Relaxed structures from a DFT study of (benzene)(1,3-cyclohexadiene)ruthenium adsorbed on bare RuAl(110)

They can include metastable forms and reference structures, such as a clean host or a free molecule. Learned potentials proposed many of the starting structures, and made any amorphous part.

A slab (Al32C12H14Ru33), relaxed in r2SCAN+rVV10 with the first 32 atoms held:
91
Lattice="11.9071 0 0 -5.9535 8.4196 0 0 0 27" pbc="T T F"
Al 1.488 0 5
Al 4.465 0 5
Al 7.442 0 5
Al 10.419 0 5
Ru 0 2.105 5
Ru 2.977 2.105 5
Ru 5.954 2.105 5
Ru 8.93 2.105 5
Al -1.488 4.21 5
Al 1.488 4.21 5
Al 4.465 4.21 5
Al 7.442 4.21 5
Ru -2.977 6.315 5
Ru 0 6.315 5
Ru 2.977 6.315 5
Ru 5.954 6.315 5
Ru 0 0 7.105
Ru 2.977 0 7.105
Ru 5.954 0 7.105
Ru 8.93 0 7.105
Al -1.488 2.105 7.105
Al 1.488 2.105 7.105
Al 4.465 2.105 7.105
Al 7.442 2.105 7.105
Ru -2.977 4.21 7.105
Ru 0 4.21 7.105
Ru 2.977 4.21 7.105
Ru 5.954 4.21 7.105
Al -4.465 6.315 7.105
Al -1.488 6.315 7.105
Al 1.488 6.315 7.105
Al 4.465 6.315 7.105
Al 1.471 0.002 9.234
Al 7.474 0.004 9.216
Al 10.404 0.02 9.236
Ru 0.001 2.11 9.197
Ru 2.98 2.096 9.164
Ru 5.957 2.092 9.171
Ru 8.917 2.12 9.198
Al -1.488 4.226 9.179
Al 1.504 4.205 9.213
Al 4.471 4.203 9.234
Al 7.414 4.213 9.223
Ru -2.986 6.313 9.194
Ru 0.014 6.319 9.201
Ru 2.944 6.311 9.181
Ru 5.982 6.324 9.182
Al -1.492 8.399 9.185
Al 4.462 6.432 11.026
Al 4.476 2.026 11.152
Al 1.538 2.105 11.186
Al 7.398 2.125 11.221
Al 10.401 2.11 11.154
Ru -0.019 4.245 11.272
Ru -2.966 4.256 11.274
Al -1.478 6.317 11.285
Al 7.391 6.309 11.336
Ru -2.96 8.38 11.297
Ru 0.02 8.382 11.269
Ru 3.034 4.209 11.431
Al 1.554 6.291 11.355
Ru -0.011 0.043 11.539
Ru 5.887 4.226 11.453
Ru 8.93 0.026 11.591
H 3.001 3.284 12.994
H 5.76 3.352 13.11
C -0.736 1.404 13.216
C 9.69 1.345 13.276
H -0.302 2.405 13.32
H 9.186 2.303 13.422
Ru 4.372 6.046 13.352
C 3.626 4.102 13.584
C 0.052 0.327 13.74
C 5.078 4.088 13.686
C 9.062 0.199 13.863
H 1.078 0.54 14.017
H 8.027 0.296 14.167
H 1.916 5.081 14.425
C 5.337 7.741 14.526
C 2.977 4.904 14.578
C 3.922 7.711 14.645
C 5.619 4.88 14.736
H 6.692 5.047 14.698
H 5.932 7.288 15.306
H 3.482 7.317 15.552
C 3.449 4.79 16.012
C 4.977 4.908 16.102
H 3.11 3.825 16.408
H 2.964 5.548 16.632
H 5.257 5.833 16.614
H 5.401 4.1 16.71

A slab (Al32C12H14Ru33), relaxed in r2SCAN+rVV10 with the first 32 atoms held:
91
Lattice="11.9071 0 0 -5.9535 8.4196 0 0 0 27" pbc="T T F"
Al 1.488 0 5
Al 4.465 0 5
Al 7.442 0 5
Al 10.419 0 5
Ru 0 2.105 5
Ru 2.977 2.105 5
Ru 5.954 2.105 5
Ru 8.93 2.105 5
Al -1.488 4.21 5
Al 1.488 4.21 5
Al 4.465 4.21 5
Al 7.442 4.21 5
Ru -2.977 6.315 5
Ru 0 6.315 5
Ru 2.977 6.315 5
Ru 5.954 6.315 5
Ru 0 0 7.105
Ru 2.977 0 7.105
Ru 5.954 0 7.105
Ru 8.93 0 7.105
Al -1.488 2.105 7.105
Al 1.488 2.105 7.105
Al 4.465 2.105 7.105
Al 7.442 2.105 7.105
Ru -2.977 4.21 7.105
Ru 0 4.21 7.105
Ru 2.977 4.21 7.105
Ru 5.954 4.21 7.105
Al -4.465 6.315 7.105
Al -1.488 6.315 7.105
Al 1.488 6.315 7.105
Al 4.465 6.315 7.105
Al 1.472 0.002 9.235
Al 10.444 0.003 9.228
Ru 0 2.117 9.194
Ru 2.971 2.105 9.159
Ru 5.957 2.094 9.175
Ru 8.932 2.102 9.163
Al -1.503 4.224 9.185
Al 1.496 4.225 9.194
Al 4.491 4.203 9.225
Al 7.431 4.199 9.208
Ru -2.995 6.32 9.204
Ru -0.005 6.313 9.176
Ru 2.984 6.312 9.185
Ru 5.964 6.314 9.238
Al -1.487 8.406 9.193
Al 1.494 8.41 9.216
Al 4.43 2.043 11.16
Al -1.492 2.145 11.209
Al 7.447 2.086 11.234
Al 1.499 2.219 11.179
Al 4.455 6.391 11.232
Ru 8.948 0.047 11.294
Ru -2.962 4.191 11.281
Ru 3.021 4.239 11.336
Ru -0.024 4.291 11.268
Al -1.536 6.346 11.278
Al 1.509 6.341 11.271
Al 7.399 6.261 11.337
Ru -0.008 8.39 11.288
Ru 5.943 4.168 11.432
Ru -3.025 8.414 11.378
Ru 0.022 0.083 11.658
H 5.715 3.103 12.932
H 2.887 0.278 13.188
H 3.111 4.024 13.173
C -4.212 8.378 13.209
C 0.838 1.082 13.352
H 1.215 2.109 13.403
Ru 5.582 6.107 13.519
C 5.382 4.002 13.607
C -0.498 0.767 13.742
C 4.025 4.497 13.669
H 10.688 1.575 13.829
C -4.464 7.205 14.08
H -3.605 6.58 14.3
H 7.267 4.115 14.607
H 2.898 6.031 14.631
C 5.253 8.052 14.627
C 6.216 4.376 14.699
C 3.812 5.445 14.703
C 6.383 7.294 15.041
H 4.361 8.06 15.241
H 6.43 6.8 16
C 5.615 4.378 16.089
C 4.301 5.168 16.106
H 5.444 3.34 16.397
H 3.52 4.622 16.65
H 4.421 6.116 16.64
H 6.329 4.786 16.809

A slab (Al32C12H14Ru33), relaxed in r2SCAN+rVV10 with the first 32 atoms held:
91
Lattice="11.9071 0 0 -5.9535 8.4196 0 0 0 27" pbc="T T F"
Al 1.488 0 5
Al 4.465 0 5
Al 7.442 0 5
Al 10.419 0 5
Ru 0 2.105 5
Ru 2.977 2.105 5
Ru 5.954 2.105 5
Ru 8.93 2.105 5
Al -1.488 4.21 5
Al 1.488 4.21 5
Al 4.465 4.21 5
Al 7.442 4.21 5
Ru -2.977 6.315 5
Ru 0 6.315 5
Ru 2.977 6.315 5
Ru 5.954 6.315 5
Ru 0 0 7.105
Ru 2.977 0 7.105
Ru 5.954 0 7.105
Ru 8.93 0 7.105
Al -1.488 2.105 7.105
Al 1.488 2.105 7.105
Al 4.465 2.105 7.105
Al 7.442 2.105 7.105
Ru -2.977 4.21 7.105
Ru 0 4.21 7.105
Ru 2.977 4.21 7.105
Ru 5.954 4.21 7.105
Al -4.465 6.315 7.105
Al -1.488 6.315 7.105
Al 1.488 6.315 7.105
Al 4.465 6.315 7.105
Al 7.442 0.015 9.176
Al 10.399 0.02 9.166
Ru 0.009 2.106 9.199
Ru 2.981 2.099 9.244
Ru 5.937 2.108 9.206
Ru 8.928 2.121 9.171
Al -1.481 4.211 9.21
Al 1.521 4.213 9.228
Al 4.447 4.201 9.239
Al 7.443 4.199 9.186
Ru -2.979 6.305 9.175
Ru 0.011 6.314 9.166
Ru 2.977 6.319 9.191
Ru 5.942 6.316 9.172
Al -4.453 8.416 9.238
Al -1.495 8.408 9.203
Al -1.48 2.167 11.244
Al -1.471 6.316 11.232
Al 7.393 6.27 11.18
Al 1.512 6.357 11.234
Al 4.46 6.351 11.192
Ru 8.957 0.061 11.307
Al 4.429 2.048 11.343
Al 7.433 2.116 11.269
Al 1.468 2.161 11.271
Ru 8.919 4.204 11.284
Ru 0.023 4.268 11.283
Ru 0.05 8.408 11.265
Ru -0.001 0.016 11.428
Ru 5.937 4.18 11.38
Ru -2.98 8.367 11.405
Ru 2.997 4.274 11.648
H 4.431 8.093 12.338
H -3.15 7.367 12.911
C 1.022 0.43 13.19
C 4.837 4.085 13.231
H 5.974 4.438 13.192
C 3.902 5.188 13.354
H 4.282 6.209 13.437
Ru 2.733 1.898 13.48
C -3.638 8.273 13.506
C 2.587 4.864 13.804
H 1.864 5.667 13.91
H -0.13 2.08 13.962
C 4.626 2.918 14.11
C 0.658 1.369 14.201
H 5.486 2.284 14.294
C 2.437 3.743 14.714
C 2.928 0.139 14.76
H -2.013 8.187 14.903
C 3.575 2.982 15.083
H 1.562 3.735 15.353
C 0.773 1.016 15.668
C 2.031 0.192 15.973
H -0.134 0.475 15.965
H 3.62 2.434 16.014
H 0.768 1.938 16.255
H -4.189 7.587 16.263
H 2.571 0.61 16.827

A slab (Al32C12H14Ru33), relaxed in rev-vdW-DF2 with the first 32 atoms held:
91
Lattice="11.9714 0 0 -5.9857 8.465 0 0 0 27.1458" pbc="T T F"
Al 1.496 0 5.027
Al 4.489 0 5.027
Al 7.482 0 5.027
Al 10.475 0 5.027
Ru 0 2.116 5.027
Ru 2.993 2.116 5.027
Ru 5.986 2.116 5.027
Ru 8.978 2.116 5.027
Al -1.496 4.233 5.027
Al 1.496 4.233 5.027
Al 4.489 4.233 5.027
Al 7.482 4.233 5.027
Ru -2.993 6.349 5.027
Ru 0 6.349 5.027
Ru 2.993 6.349 5.027
Ru 5.986 6.349 5.027
Ru 0 0 7.143
Ru 2.993 0 7.143
Ru 5.986 0 7.143
Ru 8.978 0 7.143
Al -1.496 2.116 7.143
Al 1.496 2.116 7.143
Al 4.489 2.116 7.143
Al 7.482 2.116 7.143
Ru -2.993 4.233 7.143
Ru 0 4.233 7.143
Ru 2.993 4.233 7.143
Ru 5.986 4.233 7.143
Al -4.489 6.349 7.143
Al -1.496 6.349 7.143
Al 1.496 6.349 7.143
Al 4.489 6.349 7.143
Ru 0.003 2.121 9.243
Ru 2.995 2.107 9.213
Ru 5.991 2.104 9.219
Ru 8.965 2.128 9.244
Al -1.496 4.249 9.218
Ru -3.002 6.349 9.244
Ru 2.958 6.345 9.23
Ru 0.014 6.352 9.249
Ru 6.019 6.357 9.23
Al -1.497 8.444 9.227
Al 1.473 0.003 9.277
Al 7.518 0.003 9.266
Al 10.462 0.019 9.285
Al 1.518 4.226 9.259
Al 4.495 4.224 9.279
Al 7.453 4.233 9.266
Al 4.489 6.468 11.083
Al 4.5 2.027 11.224
Al 10.461 2.132 11.215
Al 1.541 2.122 11.264
Al 7.443 2.134 11.297
Ru -2.981 4.282 11.313
Ru -0.017 4.276 11.312
Ru -2.983 8.424 11.333
Ru 0.023 8.424 11.316
Al 1.566 6.329 11.447
Al 7.426 6.344 11.428
Al -1.487 6.357 11.377
Ru 3.055 4.235 11.477
Ru 5.921 4.247 11.494
Ru -0.011 0.042 11.601
Ru 8.984 0.025 11.648
H 3.041 3.293 13.066
H 5.806 3.349 13.153
C 9.743 1.337 13.347
C -0.743 1.39 13.292
H -0.303 2.397 13.395
Ru 4.416 6.075 13.417
H 9.239 2.306 13.484
C 3.671 4.111 13.648
C 5.129 4.1 13.728
C 0.041 0.305 13.816
C 9.103 0.192 13.931
H 1.076 0.514 14.096
H 8.059 0.295 14.236
H 1.96 5.089 14.519
C 5.348 7.763 14.606
C 3.032 4.913 14.656
H 6.763 5.061 14.736
C 3.926 7.738 14.713
C 5.683 4.891 14.782
H 5.94 7.32 15.406
H 3.475 7.345 15.625
C 3.522 4.797 16.088
C 5.058 4.889 16.16
H 3.167 3.833 16.497
H 5.479 4.047 16.74
H 3.053 5.572 16.715
H 5.366 5.797 16.704

A slab (Al32C12H14Ru33), relaxed in vdW-DF2 with the first 32 atoms held:
91
Lattice="12.2309 0 0 -6.1155 8.6486 0 0 0 27.7344" pbc="T T F"
Al 1.528 0 5.136
Al 4.586 0 5.136
Al 7.644 0 5.136
Al 10.702 0 5.136
Ru 0 2.162 5.136
Ru 3.058 2.162 5.136
Ru 6.116 2.162 5.136
Ru 9.173 2.162 5.136
Al -1.529 4.324 5.136
Al 1.529 4.324 5.136
Al 4.586 4.324 5.136
Al 7.644 4.324 5.136
Ru -3.058 6.487 5.136
Ru 0 6.487 5.136
Ru 3.058 6.487 5.136
Ru 6.116 6.487 5.136
Ru 0 0 7.298
Ru 3.058 0 7.298
Ru 6.116 0 7.298
Ru 9.173 0 7.298
Al -1.528 2.162 7.298
Al 1.529 2.162 7.298
Al 4.586 2.162 7.298
Al 7.644 2.162 7.298
Ru -3.058 4.324 7.298
Ru 0 4.324 7.298
Ru 3.058 4.324 7.298
Ru 6.116 4.324 7.298
Al -4.586 6.487 7.298
Al -1.528 6.487 7.298
Al 1.529 6.487 7.298
Al 4.586 6.487 7.298
Ru -0.001 2.149 9.42
Ru 3.067 2.141 9.41
Ru 6.116 2.148 9.416
Ru 9.155 2.159 9.443
Al -1.535 4.335 9.405
Al 1.555 4.314 9.422
Al 7.613 4.331 9.437
Ru -3.061 6.49 9.434
Ru 6.119 6.512 9.445
Al -1.523 8.629 9.422
Al 10.689 0.002 9.531
Al 4.576 4.315 9.461
Ru 0.017 6.489 9.452
Ru 3.043 6.5 9.463
Al -4.606 8.639 9.466
Al 1.56 8.648 9.478
Al -1.532 2.213 11.432
Al 1.55 2.123 11.47
Al 4.598 2.134 11.52
Ru -3.072 4.365 11.548
Ru -0.001 4.365 11.524
Al 4.59 6.53 11.478
Al 7.591 2.168 11.561
Ru 3.023 4.305 11.645
Ru 6.099 4.331 11.617
Al -1.519 6.481 11.627
Al 7.626 6.501 11.624
Ru -3.03 8.621 11.576
Ru -0.008 8.626 11.573
Al 1.608 6.523 11.705
Ru 0.009 0.011 11.831
Ru 9.188 0.038 11.899
H 2.525 3.42 13.669
C -0.688 1.25 13.797
C 10.079 1.361 13.779
H -0.125 2.175 13.832
H 9.661 2.363 13.777
Ru 3.989 6.003 13.875
C 12.153 0.071 14.295
C 9.275 0.32 14.316
H 5.019 3.272 14.259
C 2.992 4.107 14.381
H 0.98 0.084 14.521
H 8.24 0.534 14.549
H 1.253 5.352 14.683
C 4.362 3.956 14.778
C 5.221 7.755 15.001
C 2.253 5.142 15.052
C 3.802 7.904 15.069
C 4.836 4.837 15.768
H 5.737 7.195 15.765
H 5.909 4.868 15.933
H 3.277 7.582 15.955
C 2.453 5.293 16.56
C 3.962 5.253 16.944
H 1.986 6.214 16.918
H 1.917 4.474 17.058
H 4.291 6.223 17.328
H 4.126 4.545 17.767

A slab (Al32C12H14Ru33), relaxed in rev-vdW-DF2 with the first 32 atoms held:
91
Lattice="11.9714 0 0 -5.9857 8.465 0 0 0 27.1458" pbc="T T F"
Al 1.496 0 5.027
Al 4.489 0 5.027
Al 7.482 0 5.027
Al 10.475 0 5.027
Ru 0 2.116 5.027
Ru 2.993 2.116 5.027
Ru 5.986 2.116 5.027
Ru 8.978 2.116 5.027
Al -1.496 4.233 5.027
Al 1.496 4.233 5.027
Al 4.489 4.233 5.027
Al 7.482 4.233 5.027
Ru -2.993 6.349 5.027
Ru 0 6.349 5.027
Ru 2.993 6.349 5.027
Ru 5.986 6.349 5.027
Ru 0 0 7.143
Ru 2.993 0 7.143
Ru 5.986 0 7.143
Ru 8.978 0 7.143
Al -1.496 2.116 7.143
Al 1.496 2.116 7.143
Al 4.489 2.116 7.143
Al 7.482 2.116 7.143
Ru -2.993 4.233 7.143
Ru 0 4.233 7.143
Ru 2.993 4.233 7.143
Ru 5.986 4.233 7.143
Al -4.489 6.349 7.143
Al -1.496 6.349 7.143
Al 1.496 6.349 7.143
Al 4.489 6.349 7.143
Al 7.483 0.017 9.22
Al 10.461 0.021 9.216
Ru 0.006 2.118 9.244
Ru 8.975 2.134 9.218
Al -1.489 4.236 9.246
Al 7.476 4.224 9.232
Ru -2.996 6.342 9.224
Ru 0.011 6.35 9.213
Ru 2.99 6.353 9.237
Ru 5.975 6.352 9.216
Ru 2.997 2.112 9.296
Ru 5.971 2.121 9.254
Al 1.534 4.235 9.274
Al 4.471 4.224 9.288
Al -4.481 8.464 9.285
Al -1.506 8.456 9.252
Al 4.487 6.389 11.246
Ru 9.007 0.067 11.349
Al -1.485 2.18 11.325
Al 1.462 2.189 11.336
Ru 8.973 4.235 11.319
Ru 0.014 4.301 11.321
Al 7.429 6.305 11.253
Al -1.479 6.364 11.315
Al 1.522 6.394 11.314
Ru 0.055 8.459 11.308
Al 4.46 2.056 11.418
Al 7.475 2.134 11.356
Ru 5.962 4.203 11.432
Ru -3.001 8.425 11.445
Ru 0.004 0.016 11.485
Ru 3.018 4.303 11.706
H 4.453 8.157 12.403
H -3.173 7.415 12.98
C 1.026 0.437 13.257
C 4.853 4.127 13.307
H 5.993 4.471 13.273
C 3.917 5.234 13.42
Ru 2.74 1.924 13.536
H 4.299 6.264 13.501
C -3.658 8.327 13.568
C 2.59 4.915 13.851
H -0.138 2.092 14.029
H 1.867 5.731 13.957
C 4.627 2.957 14.186
C 0.66 1.379 14.27
H 5.491 2.32 14.389
C 2.945 0.16 14.823
C 2.418 3.784 14.753
H -2.018 8.257 14.967
C 3.557 3.022 15.147
H 1.527 3.78 15.383
C 0.782 1.031 15.741
C 2.048 0.209 16.043
H -0.129 0.485 16.048
H 3.594 2.486 16.094
H 0.777 1.962 16.331
H -4.202 7.64 16.332
H 2.593 0.628 16.903

A slab (Al32C12H14Ru33), relaxed in vdW-DF2 with the first 32 atoms held:
91
Lattice="12.2309 0 0 -6.1155 8.6486 0 0 0 27.7344" pbc="T T F"
Al 1.528 0 5.136
Al 4.586 0 5.136
Al 7.644 0 5.136
Al 10.702 0 5.136
Ru 0 2.162 5.136
Ru 3.058 2.162 5.136
Ru 6.116 2.162 5.136
Ru 9.173 2.162 5.136
Al -1.529 4.324 5.136
Al 1.529 4.324 5.136
Al 4.586 4.324 5.136
Al 7.644 4.324 5.136
Ru -3.058 6.487 5.136
Ru 0 6.487 5.136
Ru 3.058 6.487 5.136
Ru 6.116 6.487 5.136
Ru 0 0 7.298
Ru 3.058 0 7.298
Ru 6.116 0 7.298
Ru 9.173 0 7.298
Al -1.528 2.162 7.298
Al 1.529 2.162 7.298
Al 4.586 2.162 7.298
Al 7.644 2.162 7.298
Ru -3.058 4.324 7.298
Ru 0 4.324 7.298
Ru 3.058 4.324 7.298
Ru 6.116 4.324 7.298
Al -4.586 6.487 7.298
Al -1.528 6.487 7.298
Al 1.529 6.487 7.298
Al 4.586 6.487 7.298
Al 7.642 0.005 9.427
Al 10.688 0.008 9.419
Ru 6.103 2.173 9.449
Ru 9.168 2.171 9.419
Al -1.531 4.321 9.413
Al 7.632 4.314 9.446
Ru -3.057 6.478 9.406
Ru 0.01 6.475 9.424
Ru 3.048 6.481 9.441
Ru 6.115 6.486 9.42
Al -1.527 8.643 9.45
Ru 0.006 2.158 9.457
Ru 3.061 2.159 9.464
Al 1.571 4.323 9.471
Al 4.563 4.315 9.508
Al -4.597 8.643 9.463
Al -1.523 2.194 11.546
Ru -0.045 4.417 11.545
Al 4.598 6.502 11.453
Al 7.654 6.466 11.487
Ru 3.054 0.035 11.613
Ru 6.168 0.01 11.569
Ru 9.203 0.041 11.614
Al 4.585 2.166 11.628
Al 7.66 2.176 11.601
Al 1.513 2.314 11.573
Ru -3.03 4.333 11.565
Al 1.552 6.511 11.595
Al -1.552 6.553 11.573
Ru 6.136 4.322 11.658
Ru -6.076 8.637 11.793
Ru 3.09 4.351 11.878
H 4.58 8.197 12.627
C 0.914 0.416 13.705
Ru 2.813 1.621 13.769
H 4.416 6.365 13.855
H -3.791 7.364 13.938
H 0.009 2.379 14.021
C 4.348 5.291 13.974
H 6.525 5.066 14.074
C 5.572 4.559 14.194
C 3.107 4.747 14.386
H 2.243 5.395 14.447
C -4.163 8.286 14.366
C 0.629 1.613 14.474
C 5.528 3.321 14.834
H 6.45 2.787 15.031
C 3.085 3.525 15.142
C 4.299 2.799 15.335
C 2.557 0.161 15.543
H 2.254 3.384 15.815
H -2.651 8.316 15.882
C 0.479 1.509 15.993
H 4.358 2.032 16.093
H -0.429 0.931 16.21
H 0.313 2.501 16.422
C 1.719 0.827 16.624
H 2.324 1.55 17.18
H 1.417 0.069 17.358
